Relaxed surfaces of MoFeBi2O7 (P41)

Miller indices refer to the conventional cell with roughly a = 7.4 Å, c = 10.5 Å. A slab's termination, or an adsorbate's site, needn't be the most stable one. Unless it was free, the lattice is the bulk crystal's, which may come from another functional.

A (101) slab (16 Bi, 8 Fe, 8 Mo and 56 O atoms, net moment 32 μB), relaxed in r2SCAN+rVV10 with the first 38 atoms held:
88
Lattice="7.39 0 0 0 12.8671 0 0 0 26.8437" pbc="T T F"
O 6.825 3.73 11.037
O 4.035 3.687 11.158
O 5.54 6.161 11.239
O 0.4 9.839 11.189
O 3.407 9.88 11.246
O 1.85 12.612 11.214
O 5.504 12.789 11.327
O 1.886 6.327 11.367
Bi 3.745 7.585 11.925
Bi 7.317 7.608 11.898
Bi 2.124 4.274 12.064
Bi 5.301 10.692 12.081
Fe 1.839 10.778 12.235
Bi 0.073 0.857 12.35
Bi 3.645 0.874 12.32
Mo 5.536 4.371 12.323
O 5.567 8.519 12.827
O 1.823 2.041 12.891
O 3.427 11.716 13.213
O 5.551 2.815 13.314
O 3.985 5.164 13.267
O 0.478 11.807 13.34
O 1.839 9.181 13.411
O 6.789 5.216 13.504
O 6.99 0.95 14.689
O 3.983 1.017 14.708
O 1.789 4.942 14.868
O 5.601 11.366 14.882
O 0.565 7.351 15.046
O 3.355 7.45 14.965
Bi 2.089 2.079 15.188
Fe 5.551 2.252 15.217
Fe 3.669 5.459 15.231
Bi 5.266 8.502 15.208
Mo 1.854 8.779 15.212
Fe 3.721 11.883 15.245
Mo 0.083 5.51 15.285
Mo 7.307 11.951 15.275
O 1.874 0.599 7.448
O 0.665 3.185 7.484
O 1.53 9.282 8.477
O 4.023 5.241 8.744
O 5.58 2.785 8.751
O 6.891 5.269 8.764
Mo 7.283 3.466 8.962
O 3.288 11.682 9.008
Mo 1.705 0.258 9.093
Bi 2.162 6.175 9.055
O 0.487 11.723 9.057
Bi 5.093 12.803 9.116
Fe 3.821 3.301 9.318
Fe 5.507 6.427 9.332
Mo 0.06 9.8 9.35
Fe 3.439 9.756 9.262
O 5.601 10.389 9.345
O 3.405 1.342 9.579
O 0.566 1.584 9.665
O 1.847 4.06 9.743
O 3.811 7.751 9.656
O 6.819 7.944 9.766
O 3.359 9.974 15.498
O 3.964 3.46 15.776
O 5.574 6.249 15.849
O 0.48 10.093 15.786
O 1.81 12.574 15.789
O 6.914 3.655 15.854
O 6.923 12.053 17.207
O 4.113 12.297 17.197
O 5.561 1.872 17.266
O 3.515 5.501 17.307
O 0.485 5.645 17.295
O 1.907 8.449 17.287
O 1.902 2.046 17.383
O 5.037 8.673 17.357
Fe 2.006 6.587 17.879
Bi 7.261 3.202 17.974
Bi 3.85 3.272 17.962
Bi 7.244 10.022 18.029
Bi 5.324 6.43 18.131
Bi 2.171 12.808 18.084
Mo 5.52 0.076 18.613
O 5.586 4.338 18.734
Bi 3.419 9.304 18.673
O 1.62 10.732 18.865
O 6.917 0.952 19.243
O 3.28 7.245 19.216
O 5.672 11.318 19.342
O 4.107 0.821 19.404

A (101) slab (16 Bi, 8 Fe, 8 Mo and 56 O atoms, net moment 32 μB), relaxed in r2SCAN+rVV10 with the first 38 atoms held:
88
Lattice="7.39 0 0 0 12.8671 0 0 0 26.6541" pbc="T T F"
O 6.825 3.73 11.037
O 4.035 3.687 11.158
O 5.54 6.161 11.239
O 0.4 9.839 11.189
O 3.407 9.88 11.246
O 1.85 12.612 11.214
O 5.504 12.789 11.327
O 1.886 6.327 11.367
Bi 3.745 7.585 11.925
Bi 7.317 7.608 11.898
Bi 2.124 4.274 12.064
Bi 5.301 10.692 12.081
Fe 1.839 10.778 12.235
Bi 0.073 0.857 12.35
Bi 3.645 0.874 12.32
Mo 5.536 4.371 12.323
O 5.567 8.519 12.827
O 1.823 2.041 12.891
O 3.427 11.716 13.213
O 5.551 2.815 13.314
O 3.985 5.164 13.267
O 0.478 11.807 13.34
O 1.839 9.181 13.411
O 6.789 5.216 13.504
O 6.99 0.95 14.689
O 3.983 1.017 14.708
O 1.789 4.942 14.868
O 5.601 11.366 14.882
O 0.565 7.351 15.046
O 3.355 7.45 14.965
Bi 2.089 2.079 15.188
Fe 5.551 2.252 15.217
Fe 3.669 5.459 15.231
Bi 5.266 8.502 15.208
Mo 1.854 8.779 15.212
Fe 3.721 11.883 15.245
Mo 0.083 5.51 15.285
Mo 7.307 11.951 15.275
O 1.818 0.564 7.44
O 0.658 3.151 7.475
O 6.681 9.438 7.656
O 5.593 2.783 8.761
O 4.056 5.217 8.764
O 6.925 5.24 8.772
O 1.819 9.263 8.797
Mo 7.291 3.437 8.958
O 0.521 11.626 9.037
O 3.307 11.686 9
Mo 1.737 0.221 9.084
Bi 2.2 6.182 9.068
Mo 0.088 9.733 9.125
Bi 5.167 12.711 9.15
Fe 3.811 3.275 9.324
Fe 5.542 6.43 9.338
Fe 3.587 9.774 9.36
O 3.404 1.33 9.554
O 0.578 1.555 9.658
O 1.86 4.043 9.736
O 3.926 7.715 9.674
O 6.873 7.891 9.772
O 5.51 10.488 9.767
O 3.324 9.973 15.526
O 0.479 10.116 15.841
O 1.82 12.636 15.828
O 4.021 3.398 15.893
O 6.904 3.673 15.924
O 5.576 6.264 15.851
O 6.863 12.06 17.213
O 0.495 5.645 17.317
O 3.486 5.558 17.3
O 3.98 12.019 17.327
O 1.808 2.153 17.375
O 1.794 8.547 17.409
O 5.025 8.718 17.355
O 5.81 1.833 17.511
Fe 1.999 6.644 17.916
Bi 7.385 3.516 18.01
Bi 0.003 9.945 18.005
Bi 2.017 0.04 18.11
Bi 3.807 3.301 18.066
Bi 5.259 6.494 18.142
Mo 5.334 0.123 18.295
Bi 3.455 9.392 18.697
O 5.565 4.386 18.755
O 1.656 10.772 18.934
O 3.815 1.044 19.013
O 3.326 7.329 19.215
O 5.966 12.253 19.695

A (001) slab (8 Bi, 4 Fe, 4 Mo and 28 O atoms, net moment 16 μB), relaxed in r2SCAN+rVV10 with the first 17 atoms held:
44
Lattice="7.39 0 0 0 7.39 0 0 0 26.1456" pbc="T T F"
Fe 1.839 3.669 11.114
Mo 1.854 0.083 11.187
O 1.85 5.557 12.029
O 5.504 5.567 12.239
O 3.405 0.4 12.378
O 3.427 3.407 12.444
O 0.601 0.565 12.557
O 0.478 3.355 12.591
O 5.601 1.839 13.115
Bi 0.073 5.266 13.592
Bi 3.645 5.301 13.589
Fe 3.721 1.839 13.748
Mo 7.307 1.854 13.82
O 1.833 1.85 14.663
O 1.823 5.504 14.872
O 6.99 3.405 15.011
O 3.983 3.427 15.077
O 6.966 4.195 7.448
O 6.98 7.007 7.459
O 1.946 5.601 7.934
Mo 0.163 5.65 8.333
Bi 0.314 2.306 8.53
Fe 3.585 5.515 8.849
O 5.507 5.582 9.33
O 5.926 1.878 9.447
O 0.435 4.039 9.829
O 3.396 3.962 9.845
O 0.492 6.742 10.02
O 3.343 6.984 9.973
O 1.695 1.785 10.457
Bi 5.328 3.667 10.824
Bi 5.414 7.31 10.832
O 6.805 0.562 15.129
O 4.029 0.35 15.161
Bi 2.051 0.126 16.195
Fe 5.573 3.869 16.246
Bi 2.268 3.586 16.359
Mo 5.468 7.297 16.411
O 6.226 5.699 16.645
O 5.911 1.346 17.508
O 2.246 1.791 17.635
O 4.234 3.59 17.65
O 3.9 7.143 17.596
Bi 4.12 1.743 18.687
